Relaxed structures from a DFT study of the gas-phase insertion ZrCl4 + SiH2 → Zr(SiH2Cl)Cl3

They can include metastable forms and fragments. Learned potentials proposed many of the starting structures.

A free molecule (4 Cl, 2 H, 1 Si and 1 Zr atoms, singlet), relaxed in ωB97X-D3(BJ):
8
pbc="F F F"
Zr 0.991 0.128 0.593
Cl 2.656 1 -0.779
Cl 0.599 1.775 2.188
Cl 1.458 -1.792 1.821
Si -1.389 0.075 -0.561
H -2.54 -0.762 -0.141
H -1.815 0.909 -1.713
Cl 0.04 -1.333 -1.408
